Relaxed point defects in SbAl3Te4LiNa (Imm2)

Each is one defect in a periodic cell, named by the atoms that it adds and removes. Nearby atoms may have rearranged, and its site needn't be the most stable one. Unless it was free, the lattice is the bulk crystal's, which may come from another functional.

Sb in place of one Na atom (Al15Li5Na4Sb6Te20, charge +2), relaxed in r2SCAN+rVV10:
50
Lattice="-4.2852 8.5683 0 -8.5704 -4.2841 0 -2.1426 -2.1421 16.9512" pbc="T T T"
Sb -4.321 0.008 0.021
Sb -0.037 0.012 0.001
Sb -8.611 4.276 0.003
Sb -4.319 4.285 0.022
Al -4.304 -2.152 1.573
Al -8.601 -2.14 1.57
Al -8.624 2.141 1.57
Al -4.32 2.146 1.588
Al -4.336 6.441 1.577
Te -6.454 -2.144 3.112
Te -6.477 2.139 3.116
Te -10.758 2.152 3.124
Te -2.169 2.152 3.126
Te -6.463 6.432 3.141
Li -10.712 0.008 4.791
Li -6.419 -0.003 4.768
Li -2.126 0.014 4.797
Li -10.693 4.292 4.787
Li -6.43 4.273 4.788
Te -8.545 -4.271 6.493
Te -8.542 0.011 6.496
Te -4.29 -0.013 6.497
Te -8.558 4.275 6.529
Te -4.287 4.264 6.493
Al -8.621 -2.128 8.01
Al -4.183 -2.135 8.03
Al -12.838 2.139 8.021
Al -8.636 2.122 8.041
Al -4.196 2.123 8.012
Te -6.404 -2.233 9.609
Te -10.694 -2.137 9.607
Te -10.724 2.193 9.598
Te -6.406 2.207 9.622
Te -6.384 6.362 9.594
Na -10.684 -4.323 11.637
Na -10.779 0.036 11.655
Sb -6.46 -0.013 11.656
Na -10.798 4.222 11.814
Na -6.425 4.331 11.81
Te -12.822 0.021 13.845
Te -8.671 0.002 13.834
Te -4.242 0.006 13.809
Te -8.609 4.279 13.835
Te -8.68 -4.294 13.858
Al -8.592 -2.195 15.425
Al -4.341 -2.195 15.421
Al -12.894 2.144 15.413
Al -8.591 2.19 15.432
Al -4.344 2.209 15.413
Sb -10.758 -2.142 16.942

Sb in place of one Na atom (Al15Li5Na4Sb6Te20, charge -2), relaxed in r2SCAN+rVV10:
50
Lattice="-4.2852 8.5683 0 -8.5704 -4.2841 0 -2.1426 -2.1421 16.9512" pbc="T T T"
Sb -4.263 0.005 0.021
Sb -0.031 0.012 0.009
Sb -8.585 4.337 0.043
Sb -8.573 0.01 0.109
Sb -4.193 4.349 0.066
Al -8.597 -2.15 1.598
Al -4.311 -2.111 1.607
Al -8.553 2.189 1.593
Al -4.285 2.166 1.561
Al -4.283 6.471 1.602
Te -6.455 -2.119 3.169
Te -2.162 2.148 3.161
Te -10.697 2.222 3.159
Te -6.401 2.173 3.153
Te -6.437 6.411 3.151
Li -6.432 0.023 4.818
Li -2.068 -0.012 4.756
Li -10.664 0.051 4.775
Li -6.348 4.296 4.822
Li -10.629 4.32 4.872
Te -4.208 0.012 6.322
Te -8.546 -4.301 6.426
Te -4.205 4.392 6.432
Te -8.564 0.054 6.466
Te -8.457 4.232 6.47
Al -4.142 -2.104 7.9
Al -4.257 2.177 7.905
Al -8.542 -2.128 7.965
Al -8.475 2.132 8.127
Al -12.763 2.187 8.069
Te -6.322 -2.268 9.308
Te -10.709 -2.156 9.46
Te -6.279 1.891 9.524
Te -10.655 2.242 9.649
Te -6.368 6.373 9.579
Na -10.48 -0.055 11.608
Na -2.433 0.061 11.705
Na -6.469 4.012 11.659
Sb -7.44 -0.898 11.777
Na -6.61 -3.9 11.858
Te -12.865 0.007 13.829
Te -4.682 0.085 13.812
Te -8.783 -4.29 13.9
Te -8.603 4.322 13.865
Te -8.851 0.056 14.167
Al -4.306 -2.04 15.335
Al -12.877 2.125 15.407
Al -4.21 2.139 15.391
Al -8.597 -2.176 15.486
Al -8.512 2.27 15.53

Sb in place of one Na atom (Al15Li5Na4Sb6Te20, charge -1, atomic moments summing to 0.4 μB), relaxed in r2SCAN+rVV10:
50
Lattice="-4.2852 8.5683 0 -8.5704 -4.2841 0 -2.1426 -2.1421 16.9512" pbc="T T T"
Sb -4.268 -0.006 0.036
Sb -0.04 0.022 0.001
Sb -8.615 4.338 0.043
Sb -8.619 -0.013 0.085
Sb -4.238 4.336 0.05
Al -8.614 -2.153 1.61
Al -4.316 -2.119 1.623
Al -8.591 2.174 1.572
Al -4.294 2.16 1.563
Al -4.303 6.47 1.588
Te -10.724 2.211 3.14
Te -6.435 2.157 3.116
Te -6.464 -2.116 3.169
Te -2.178 2.148 3.166
Te -6.438 6.407 3.152
Li -6.413 0.034 4.821
Li -2.071 -0.013 4.764
Li -10.676 0.053 4.774
Li -6.337 4.273 4.811
Li -10.625 4.311 4.856
Te -8.534 -4.308 6.425
Te -4.196 0.036 6.369
Te -8.562 0.06 6.453
Te -8.451 4.231 6.465
Te -4.202 4.364 6.458
Al -8.535 -2.127 7.931
Al -4.13 -2.114 7.897
Al -4.223 2.183 7.961
Al -8.465 2.135 8.116
Al -12.766 2.178 8.064
Te -6.319 -2.258 9.309
Te -10.65 -2.141 9.504
Te -6.27 1.912 9.55
Te -10.647 2.254 9.631
Te -6.369 6.367 9.572
Na -10.501 0.024 11.625
Na -6.461 4.055 11.65
Na -2.412 0.009 11.679
Na -6.567 -3.958 11.831
Sb -7.327 -0.82 11.83
Te -12.866 0.028 13.806
Te -4.591 0.074 13.818
Te -8.598 4.311 13.847
Te -8.771 -4.281 13.889
Te -8.85 0.034 14.191
Al -4.322 -2.075 15.347
Al -12.892 2.14 15.394
Al -4.268 2.178 15.376
Al -8.608 -2.205 15.524
Al -8.559 2.28 15.526

Sb in place of one Li atom (Al15Li4Na5Sb6Te20, charge -2), relaxed in r2SCAN+rVV10:
50
Lattice="-4.2852 8.5683 0 -8.5704 -4.2841 0 -2.1426 -2.1421 16.9512" pbc="T T T"
Al -8.575 -2.011 1.539
Al -8.676 2.287 1.482
Al -4.404 -2.02 1.574
Al -4.373 2.242 1.581
Al -4.368 6.524 1.57
Te -6.575 2.282 3.024
Te -6.495 -1.896 3.144
Te -10.775 2.242 3.102
Te -2.162 2.221 3.057
Te -6.518 6.547 3.105
Li -10.689 0.041 4.838
Li -10.666 4.443 4.786
Li -6.459 4.384 4.835
Li -2.245 0.119 4.871
Sb -4.924 0.78 5.466
Te -8.453 -0.262 6.374
Te -4.284 4.549 6.441
Te -8.494 -4.281 6.518
Te -8.579 3.93 6.514
Te -3.461 -0.724 7.302
Al -4.362 2.134 7.61
Al -8.525 1.769 7.97
Al -8.647 -2.205 8.07
Al -12.86 2.189 8.133
Al -8.61 5.759 8.392
Te -6.347 1.859 9.432
Te -10.856 -2.125 9.46
Te -10.618 2.03 9.569
Te -6.594 -2.447 9.753
Te -6.267 5.975 9.882
Na -2.283 -0.069 11.473
Na -6.438 -0.168 11.645
Na -10.808 -0.11 11.651
Na -6.475 3.715 11.806
Na -10.838 3.978 11.814
Te -8.752 -4.145 13.787
Te -12.908 0.109 13.83
Te -4.335 0.118 13.813
Te -8.615 0.165 13.776
Te -8.634 4.411 13.832
Al -8.63 -1.992 15.337
Al -12.964 2.285 15.349
Al -4.351 -2.01 15.391
Al -8.64 2.274 15.392
Al -4.343 2.255 15.384
Sb -10.757 -2.023 16.901
Sb -6.505 -2.027 16.927
Sb -2.21 -2.039 16.945
Sb -6.487 2.24 16.945
Sb -10.821 2.298 16.894

Sb in place of one Li atom (Al15Li4Na5Sb6Te20, charge +1, atomic moments summing to 0.5 μB), relaxed in r2SCAN+rVV10:
50
Lattice="-4.2852 8.5683 0 -8.5704 -4.2841 0 -2.1426 -2.1421 16.9512" pbc="T T T"
Sb -4.315 4.15 0.015
Al -8.668 -2.265 1.444
Al -8.506 6.3 1.451
Al -8.568 2.016 1.577
Al -4.333 2.009 1.564
Al -4.294 6.303 1.551
Te -6.451 -2.482 2.874
Te -10.725 2.042 3.116
Te -2.162 2.035 3.094
Te -6.444 6.267 3.108
Te -6.446 1.904 3.169
Li -10.776 -0.098 4.705
Li -2.063 -0.115 4.684
Li -6.4 4.118 4.765
Li -10.681 4.176 4.821
Sb -6.383 -0.7 5.358
Te -8.56 -4.072 6.473
Te -8.513 4.543 6.481
Te -4.279 4.518 6.482
Te -8.798 0.277 6.617
Te -3.985 0.279 6.661
Al -8.566 -1.965 8.084
Al -4.196 -1.951 8.13
Al -12.831 2.379 8.053
Al -8.55 2.51 8.134
Al -4.248 2.506 8.152
Te -6.398 -1.89 9.564
Te -10.704 2.383 9.613
Te -6.408 2.358 9.623
Te -10.683 -1.906 9.66
Te -6.345 6.623 9.655
Na -10.77 4.543 11.745
Na -10.712 -4.045 11.773
Na -6.429 0.221 11.761
Na -10.761 0.26 11.786
Na -6.456 4.508 11.787
Te -8.581 -0.17 13.819
Te -4.29 -0.14 13.838
Te -8.624 4.118 13.825
Te -8.586 -4.452 13.862
Te -12.896 -0.161 13.859
Al -8.59 -2.302 15.381
Al -4.31 -2.302 15.353
Al -12.865 1.973 15.406
Al -8.57 1.97 15.364
Al -4.318 1.983 15.401
Sb -10.734 -2.235 16.931
Sb -6.439 -2.246 16.922
Sb -10.695 1.98 16.929
Sb -6.467 6.27 16.915

Sb in place of one Li atom (Al15Li4Na5Sb6Te20, charge -1, atomic moments summing to 0.4 μB), loosely relaxed in r2SCAN+rVV10:
50
Lattice="-4.2852 8.5683 0 -8.5704 -4.2841 0 -2.1426 -2.1421 16.9512" pbc="T T T"
Sb -0.1 0.105 -0.001
Al -8.73 2.28 1.471
Al -8.646 -2.049 1.578
Al -4.43 -2.026 1.565
Al -4.406 2.246 1.568
Al -4.399 6.524 1.555
Te -6.613 2.323 3.008
Te -6.535 -1.919 3.131
Te -2.24 2.204 3.127
Te -10.814 2.267 3.098
Te -6.546 6.524 3.098
Li -10.574 0.093 4.777
Li -10.622 4.439 4.756
Li -6.382 4.388 4.813
Li -2.208 0.025 4.863
Sb -5.172 0.753 5.476
Te -8.337 -0.214 6.404
Te -4.178 4.465 6.416
Te -8.439 -4.323 6.482
Te -8.512 3.949 6.488
Te -3.53 -0.628 7.238
Al -4.402 2.112 7.681
Al -8.495 1.83 8.017
Al -8.546 -2.249 8.055
Al -12.768 2.137 8.092
Al -8.511 5.77 8.344
Te -10.768 -2.086 9.42
Te -6.343 1.888 9.503
Te -10.592 2.019 9.589
Te -6.474 -2.433 9.7
Te -6.22 6 9.803
Na -2.285 -0.053 11.46
Na -6.49 -0.21 11.693
Na -10.805 -0.135 11.686
Na -6.475 3.806 11.829
Na -10.83 4.01 11.817
Te -8.761 -4.141 13.785
Te -8.647 0.141 13.825
Te -4.349 0.121 13.806
Te -8.65 4.414 13.844
Te -12.913 0.115 13.854
Al -8.672 -2.015 15.372
Al -4.379 -2.001 15.389
Al -4.368 2.248 15.386
Al -12.987 2.297 15.355
Al -8.669 2.276 15.4
Sb -10.808 -2.054 16.941
Sb -6.53 -2.028 16.934
Sb -6.514 2.241 16.943
Sb -10.85 2.296 16.903

Na in place of one Te atom (Al15Li5Na6Sb5Te19, charge +1), relaxed in r2SCAN+rVV10:
50
Lattice="-4.2852 8.5683 0 -8.5704 -4.2841 0 -2.1426 -2.1421 16.9512" pbc="T T T"
Sb -4.273 4.328 0.036
Al -7.998 -2.086 1.488
Al -4.818 -2.084 1.492
Al -4.101 2.146 1.524
Al -8.553 2.176 1.526
Al -4.458 6.481 1.569
Te -6.336 2.109 3.045
Te -1.804 2.127 2.973
Te -6.757 6.444 3.014
Te -10.769 2.256 3.116
Na -6.387 -3.392 4.135
Li -10.749 -0.088 4.583
Li -2.15 0.012 4.631
Li -6.439 4.31 4.65
Li -6.446 0.27 4.921
Li -10.725 2.511 5.971
Te -8.593 -4.264 6.391
Te -4.25 0.017 6.403
Te -8.644 0.06 6.417
Te -8.554 4.296 6.422
Te -4.304 4.377 6.394
Al -4.261 2.191 7.941
Al -8.597 -2.119 7.979
Al -4.32 -2.109 7.991
Al -12.958 2.188 8.032
Al -8.506 2.177 8.045
Te -10.724 -2.121 9.507
Te -6.464 -2.105 9.507
Te -10.731 2.209 9.489
Te -6.369 2.176 9.529
Te -6.494 6.461 9.571
Na -10.707 0.052 11.638
Na -10.723 -4.223 11.749
Na -6.391 0.023 11.7
Na -10.703 4.32 11.728
Na -6.421 4.29 11.723
Te -8.567 -4.254 13.846
Te -12.817 -0.055 13.786
Te -8.575 0.132 13.78
Te -4.306 0.009 13.881
Te -8.53 4.333 13.868
Al -8.561 -2.014 15.303
Al -12.851 2.082 15.321
Al -4.262 -2.117 15.432
Al -8.569 2.204 15.422
Al -4.275 2.151 15.412
Sb -10.653 -6.389 16.949
Sb -10.651 -2.106 16.927
Sb -6.46 -2.113 16.912
Sb -10.765 2.187 16.944

Na in place of one Te atom (Al15Li5Na6Sb5Te19, charge +3), relaxed in r2SCAN+rVV10:
50
Lattice="-4.2852 8.5683 0 -8.5704 -4.2841 0 -2.1426 -2.1421 16.9512" pbc="T T T"
Al -8.586 -1.788 1.508
Al -4.284 -1.805 1.472
Al -8.586 2.494 1.521
Al -4.288 2.466 1.491
Al -4.278 6.756 1.526
Te -6.425 -1.898 3.022
Te -10.719 2.422 3.095
Te -6.429 2.365 3.055
Te -2.153 2.41 3.063
Te -6.439 6.639 3.057
Li -2.081 0.213 4.617
Li -10.78 0.236 4.695
Li -6.401 0.167 4.656
Li -6.365 4.454 4.697
Li -10.709 4.558 4.694
Te -8.608 -0.172 6.394
Te -4.202 -0.169 6.41
Te -4.297 4.04 6.544
Te -8.578 4.083 6.527
Te -8.517 -4.504 6.568
Al -9.469 -2.301 7.559
Al -7.644 6.253 7.588
Al -8.527 1.845 8.133
Al -4.436 1.879 8.123
Al -12.788 1.813 8.179
Na -6.406 -3.718 8.73
Te -10.865 -2.527 9.661
Te -6.479 1.384 9.658
Te -10.649 1.948 9.713
Te -6.323 5.859 9.724
Na -2.153 -0.619 11.9
Na -10.703 -0.705 12.044
Na -6.437 2.91 12.311
Na -6.417 -1.639 12.821
Na -10.716 2.707 12.793
Te -8.594 -3.824 13.75
Te -4.306 0.444 13.724
Te -12.931 0.455 13.734
Te -8.532 4.722 13.715
Te -8.518 0.46 13.763
Al -4.244 -1.704 15.347
Al -4.279 2.578 15.335
Al -8.612 -1.696 15.392
Al -12.902 2.576 15.374
Al -8.546 2.603 15.392
Sb -10.726 -6.072 16.934
Sb -10.743 -1.774 16.913
Sb -6.416 -1.791 16.865
Sb -10.725 2.486 16.878
Sb -6.403 2.5 16.908

Na in place of one Te atom (Al15Li5Na6Sb5Te19, charge -1), relaxed in r2SCAN+rVV10:
50
Lattice="-4.2852 8.5683 0 -8.5704 -4.2841 0 -2.1426 -2.1421 16.9512" pbc="T T T"
Sb -4.287 -0.001 -0.001
Sb -0.021 0.003 0.001
Sb -4.291 4.272 0.009
Al -8.557 -2.14 1.567
Al -4.284 -2.148 1.559
Al -8.585 2.135 1.577
Al -4.295 2.13 1.582
Al -4.291 6.428 1.564
Te -6.419 -2.163 3.127
Te -6.443 2.092 3.149
Te -2.135 2.143 3.118
Te -10.726 2.181 3.138
Te -6.431 6.442 3.12
Li -10.718 0 4.805
Li -6.489 4.294 4.792
Li -6.438 -0.063 4.945
Li -2.092 0.017 4.868
Li -10.674 4.307 4.986
Te -4.315 4.333 6.431
Te -8.655 -0.033 6.534
Te -4.221 -0.007 6.541
Te -8.613 -4.133 6.626
Te -8.452 4.487 6.628
Al -8.511 2.198 7.891
Al -12.761 2.193 7.978
Al -4.447 2.179 7.962
Na -6.385 -3.575 8.522
Al -8.665 -1.825 8.665
Al -4.16 -1.74 8.712
Te -10.592 2.199 9.542
Te -6.523 1.922 9.557
Te -11.117 -2.038 9.695
Te -6.018 6.384 9.775
Na -6.4 -0.754 10.958
Na -10.764 -4.23 11.705
Na -10.704 0.081 11.741
Na -6.348 4.058 11.656
Na -10.782 4.176 11.815
Te -8.462 -0.013 13.762
Te -4.404 -0.019 13.769
Te -8.538 4.283 13.821
Te -8.641 -4.278 13.882
Te -12.846 -0.007 13.871
Al -8.575 -2.099 15.385
Al -4.295 -2.119 15.361
Al -12.864 2.129 15.419
Al -8.555 2.111 15.352
Al -4.299 2.096 15.372
Sb -10.724 -2.142 16.944
Sb -10.693 2.128 16.942

Na in place of one Te atom (Al15Li5Na6Sb5Te19, charge -3), relaxed in r2SCAN+rVV10:
50
Lattice="-4.2852 8.5683 0 -8.5704 -4.2841 0 -2.1426 -2.1421 16.9512" pbc="T T T"
Sb -8.575 0.112 0.047
Al -8.647 -2.118 1.483
Al -4.282 -2.111 1.453
Al -4.316 2.179 1.501
Al -4.455 6.484 1.498
Al -8.587 2.261 1.6
Te -6.46 -2.153 3.003
Te -10.848 2.191 3.043
Te -6.414 2.153 3.143
Te -2.167 2.172 3.095
Te -6.521 6.52 3.154
Li -10.644 0.037 4.789
Li -10.729 4.259 4.841
Li -6.399 4.313 4.834
Li -6.485 -0.049 4.875
Li -2.076 0.1 4.947
Te -8.55 4.012 6.372
Te -4.283 0.008 6.488
Te -4.212 4.318 6.48
Te -8.502 -4.274 6.639
Te -8.616 -0.327 6.575
Al -8.54 1.934 7.87
Al -4.412 2.163 7.958
Al -12.754 2.131 8.101
Al -8.288 -2.234 8.568
Na -9.559 5.127 9.03
Al -3.978 -0.64 9.231
Te -10.949 -2.506 9.612
Te -6.517 1.851 9.57
Te -10.562 2.119 9.638
Te -6.18 6.085 9.659
Na -6.449 -0.822 11.308
Na -10.872 -0.342 11.663
Na -2.351 -0.619 11.988
Na -6.73 3.56 12.192
Na -10.388 3.174 12.624
Te -4.516 -2.875 12.664
Te -8.572 -0.142 13.677
Te -4.442 0.585 13.832
Te -8.625 -4.294 13.863
Te -12.939 0.204 13.893
Al -4.423 -1.773 15.018
Al -8.535 2.326 14.96
Al -8.634 -2.113 15.338
Al -12.896 2.251 15.515
Al -4.353 2.457 15.565
Sb -6.424 -2.084 16.82
Sb -2.345 -2.089 16.808
Sb -10.61 2.16 16.866
Sb -6.604 2.196 16.929

Na in place of one Te atom (Al15Li5Na6Sb5Te19, charge +2, atomic moments summing to 0.4 μB), loosely relaxed in r2SCAN+rVV10:
50
Lattice="-4.2852 8.5683 0 -8.5704 -4.2841 0 -2.1426 -2.1421 16.9512" pbc="T T T"
Sb -8.556 -4.068 0.03
Sb -8.592 0.209 0.008
Al -4.285 -1.953 1.536
Al -4.26 2.343 1.522
Al -8.568 2.358 1.539
Al -8.565 -1.934 1.575
Al -4.282 6.627 1.572
Te -6.418 -2.028 3.119
Te -10.701 2.276 3.105
Te -6.405 2.295 3.075
Te -2.144 2.277 3.112
Te -6.442 6.551 3.107
Li -10.691 0.137 4.745
Li -6.488 0.129 4.666
Li -2.264 0.111 4.76
Li -10.757 4.36 4.752
Li -6.253 4.365 4.763
Te -8.661 -4.548 6.536
Te -8.569 -0.034 6.506
Te -8.465 4.184 6.521
Te -4.424 -0.199 6.626
Te -4.173 4.022 6.706
Al -10.069 -2.161 7.143
Al -7.425 6.334 7.556
Na -6.622 -2.39 7.776
Al -12.652 1.959 8.198
Al -8.494 2.018 8.194
Al -4.441 1.888 8.324
Te -10.779 -2.426 9.661
Te -10.588 2.417 9.74
Te -6.526 1.445 9.815
Te -6.197 6.016 9.764
Na -10.636 -0.186 11.57
Na -2.188 -0.336 11.787
Na -6.417 3.639 11.862
Na -6.43 -1.809 12.733
Na -10.697 2.703 12.865
Te -8.606 -3.984 13.822
Te -4.338 0.244 13.797
Te -12.815 0.289 13.772
Te -8.53 0.278 13.792
Te -8.513 4.583 13.826
Al -4.256 2.396 15.344
Al -8.611 -1.844 15.425
Al -4.243 -1.844 15.427
Al -12.884 2.404 15.404
Al -8.507 2.402 15.415
Sb -6.425 -1.94 16.93
Sb -10.702 2.355 16.91
Sb -6.373 2.373 16.939

Na in place of one Sb atom (Al15Li5Na6Sb4Te20, charge +2), relaxed in r2SCAN+rVV10:
50
Lattice="-4.2852 8.5683 0 -8.5704 -4.2841 0 -2.1426 -2.1421 16.9512" pbc="T T T"
Al -4.302 -2.148 1.447
Al -4.294 2.089 1.426
Al -8.605 2.193 1.4
Na -8.664 -4.24 1.657
Al -4.351 5.487 2.026
Al -8.539 -1.146 2.065
Te -6.461 2.124 2.99
Te -6.438 -2.191 3.117
Te -10.76 2.151 3.073
Te -2.146 2.189 3.113
Te -6.467 6.447 3.133
Li -6.48 4.206 4.848
Li -6.423 0.031 4.85
Li -2.143 0.044 4.933
Li -10.749 0.052 4.954
Li -10.76 4.244 4.956
Te -8.601 -4.293 6.509
Te -8.567 -0.003 6.457
Te -4.308 -0.007 6.468
Te -8.59 4.283 6.477
Te -4.348 4.294 6.472
Al -8.592 -2.133 8.04
Al -4.301 -2.144 8.047
Al -8.593 2.136 8.028
Al -4.312 2.139 8.02
Al -12.904 2.131 8.069
Te -10.744 -2.126 9.544
Te -6.449 2.131 9.544
Te -6.451 -2.148 9.562
Te -10.734 2.126 9.555
Te -6.466 6.426 9.607
Na -10.702 -4.216 11.692
Na -10.766 -0.003 11.683
Na -6.397 -0.003 11.669
Na -6.464 4.215 11.694
Na -10.731 4.268 11.671
Te -8.582 -0.002 13.828
Te -8.583 -4.342 13.899
Te -4.264 -0.062 13.887
Te -12.914 0.061 13.898
Te -8.591 4.342 13.892
Al -8.296 -2.158 15.328
Al -4.313 2.138 15.294
Al -8.881 2.157 15.318
Al -3.607 -2.15 15.429
Al -13.575 2.151 15.439
Sb -10.619 -2.088 16.755
Sb -6.573 2.073 16.763
Sb -11.123 2.17 16.845
Sb -6.049 -2.169 16.863

Na in place of one Sb atom (Al15Li5Na6Sb4Te20, charge +4), relaxed in r2SCAN+rVV10:
50
Lattice="-4.2852 8.5683 0 -8.5704 -4.2841 0 -2.1426 -2.1421 16.9512" pbc="T T T"
Sb -4.282 0 0.093
Sb -8.66 4.281 0.083
Na -1.087 -0.013 1.173
Al -4.334 -2.163 1.629
Al -8.587 2.106 1.571
Al -4.344 2.208 1.56
Al -8.535 -1.349 2.148
Al -4.274 5.623 2.18
Te -6.454 2.136 3.124
Te -6.424 -2.247 3.248
Te -10.667 2.137 3.235
Te -2.191 2.129 3.186
Te -6.473 6.461 3.238
Li -6.36 0.011 4.901
Li -6.431 4.22 4.947
Li -10.649 -0.014 5.012
Li -2.075 0.035 5.032
Li -10.72 4.211 5.035
Te -4.263 4.3 6.441
Te -8.533 -4.262 6.533
Te -8.484 -0.006 6.465
Te -4.253 0.006 6.461
Te -8.551 4.293 6.474
Al -4.248 -2.131 8.018
Al -12.798 2.137 8.027
Al -8.519 2.145 8.009
Al -4.238 2.152 7.995
Al -8.505 -2.113 8.062
Te -10.68 -2.1 9.524
Te -10.655 2.112 9.533
Te -6.374 2.14 9.509
Te -6.381 6.413 9.511
Te -6.361 -2.11 9.574
Na -2.182 -0.004 11.481
Na -10.775 4.268 11.54
Na -6.517 4.286 11.507
Na -10.755 -0.013 11.611
Na -6.446 0.061 11.606
Te -8.661 -4.224 13.804
Te -12.995 -0.017 13.812
Te -4.213 0.028 13.828
Te -8.579 4.223 13.807
Te -8.589 0.012 13.865
Al -4.891 -2.154 14.933
Al -12.42 2.16 15.003
Al -8.533 -2.114 15.387
Al -8.695 2.122 15.416
Al -4.314 2.157 15.404
Sb -10.707 -2.142 16.899
Sb -6.485 2.178 16.899

Na in place of one Sb atom (Al15Li5Na6Sb4Te20, charge -2), loosely relaxed in r2SCAN+rVV10:
50
Lattice="-4.2852 8.5683 0 -8.5704 -4.2841 0 -2.1426 -2.1421 16.9512" pbc="T T T"
Sb -4.393 0.123 0.04
Sb -8.576 -0.253 0.081
Sb -8.49 4.316 0.139
Sb -4.293 4.559 0.212
Al -8.526 -3.347 0.592
Al -8.572 2.004 1.574
Al -4.314 2.23 1.644
Al -4.264 -2.071 1.666
Al -4.273 7.002 1.77
Te -2.002 2.036 2.817
Te -6.571 -2.266 2.866
Te -10.648 2.098 3.246
Te -6.459 2.125 3.212
Te -6.448 6.503 3.298
Li -6.414 -0.204 4.642
Li -10.645 -0.227 4.651
Li -10.62 4.364 4.721
Li -2.184 0.177 4.774
Li -6.412 4.282 4.808
Te -8.542 -4.315 6.488
Te -8.528 -0.064 6.499
Te -4.299 -0.029 6.53
Te -4.23 4.227 6.49
Te -8.542 4.26 6.53
Al -12.83 2.1 8.036
Al -8.541 2.091 8.048
Al -8.545 -2.194 8.067
Al -4.227 -2.174 8.084
Al -4.283 2.111 8.083
Te -10.697 -2.226 9.632
Te -6.392 -2.215 9.618
Te -10.689 2.046 9.596
Te -6.425 2.127 9.646
Te -6.371 6.337 9.642
Na -10.786 -0.092 11.831
Na -6.504 -0.09 11.766
Na -10.658 4.171 11.764
Na -2.226 -0.094 11.854
Na -6.424 4.187 12.019
Te -8.549 -4.033 13.803
Te -8.585 0.235 13.891
Te -4.423 0.39 13.868
Te -8.717 4.585 14.008
Te -12.755 0.413 14.068
Al -8.684 -1.939 15.419
Al -8.547 2.362 15.495
Al -4.255 2.445 15.546
Al -4.206 -1.448 15.833
Al -12.916 2.736 15.809
Na -6.492 4.978 15.751

Na in place of one Sb atom (Al15Li5Na6Sb4Te20, charge +1, atomic moments summing to 0.4 μB), loosely relaxed in r2SCAN+rVV10:
50
Lattice="-4.2852 8.5683 0 -8.5704 -4.2841 0 -2.1426 -2.1421 16.9512" pbc="T T T"
Al -8.608 2.086 1.285
Al -4.332 -2.18 1.459
Al -4.277 2.059 1.462
Na -8.603 -3.809 1.634
Al -4.327 5.702 1.837
Al -8.534 -0.616 2.61
Te -6.501 2.088 2.939
Te -10.728 2.132 3.003
Te -2.221 2.186 3.14
Te -6.443 6.459 3.066
Te -6.369 -2.158 3.167
Li -6.377 0.04 4.839
Li -6.477 4.21 4.772
Li -10.786 0.02 4.895
Li -2.162 0.057 4.876
Li -10.723 4.264 4.886
Te -8.575 -0.006 6.435
Te -8.592 -4.307 6.475
Te -4.288 -0.011 6.496
Te -8.573 4.272 6.477
Te -4.359 4.286 6.474
Al -4.296 -2.158 8.049
Al -8.582 -2.146 8.008
Al -8.587 2.127 8.021
Al -4.302 2.139 8.029
Al -12.905 2.129 8.051
Te -10.72 -2.113 9.538
Te -10.734 2.128 9.545
Te -6.455 -2.155 9.554
Te -6.448 2.103 9.552
Te -6.457 6.424 9.607
Na -10.704 -4.21 11.697
Na -10.782 0.008 11.703
Na -6.416 -0.025 11.712
Na -6.438 4.205 11.703
Na -10.751 4.269 11.691
Te -8.614 -0.065 13.839
Te -8.598 -4.382 13.882
Te -4.26 -0.103 13.873
Te -12.906 -0.013 13.909
Te -8.587 4.307 13.855
Al -8.875 2.126 15.299
Al -4.264 2.075 15.344
Al -8.39 -2.212 15.382
Al -3.644 -2.194 15.43
Al -13.582 2.1 15.424
Sb -6.572 2.015 16.747
Sb -11.119 2.136 16.824
Sb -10.64 -2.363 16.888
Sb -6.093 -2.202 16.857

Na in place of one Sb atom (Al15Li5Na6Sb4Te20, charge +3, atomic moments summing to 0.4 μB), loosely relaxed in r2SCAN+rVV10:
50
Lattice="-4.2852 8.5683 0 -8.5704 -4.2841 0 -2.1426 -2.1421 16.9512" pbc="T T T"
Sb -4.279 0.071 0.051
Sb -8.633 4.331 0.062
Sb -4.356 4.675 0.078
Al -4.338 2.361 1.4
Al -4.291 -2.093 1.592
Al -8.626 2.143 1.561
Al -8.621 -1.399 1.916
Na -12.893 3.806 1.967
Al -4.348 4.887 2.909
Te -6.424 2.127 3.027
Te -2.2 2.084 3.039
Te -6.514 -2.275 3.066
Te -10.634 2.068 3.261
Te -6.58 6.404 3.302
Li -6.393 -0.038 4.791
Li -10.572 -0.097 4.946
Li -6.587 4.145 4.911
Li -2.153 0.015 4.959
Li -10.675 4.205 4.952
Te -4.291 4.333 6.307
Te -8.546 -4.209 6.438
Te -4.31 0.015 6.442
Te -8.466 0.027 6.478
Te -8.602 4.31 6.543
Al -12.82 2.188 7.928
Al -4.272 2.176 7.934
Al -8.503 -2.095 8.032
Al -4.273 -2.094 8.037
Al -8.549 2.156 8.044
Te -10.707 -2.064 9.461
Te -10.728 2.1 9.509
Te -6.37 2.199 9.511
Te -6.366 6.468 9.471
Te -6.391 -2.102 9.599
Na -2.233 0.056 11.483
Na -6.536 4.367 11.53
Na -10.761 -0.018 11.64
Na -6.465 0.099 11.625
Na -10.829 4.247 11.566
Te -8.713 -4.221 13.79
Te -13.004 0.015 13.778
Te -4.261 0.075 13.825
Te -8.623 4.232 13.774
Te -8.586 0.06 13.856
Al -4.828 -2.138 14.958
Al -12.402 2.176 14.99
Al -8.521 -2.092 15.358
Al -4.439 2.197 15.427
Al -8.6 2.15 15.458
Sb -10.744 -2.031 16.798
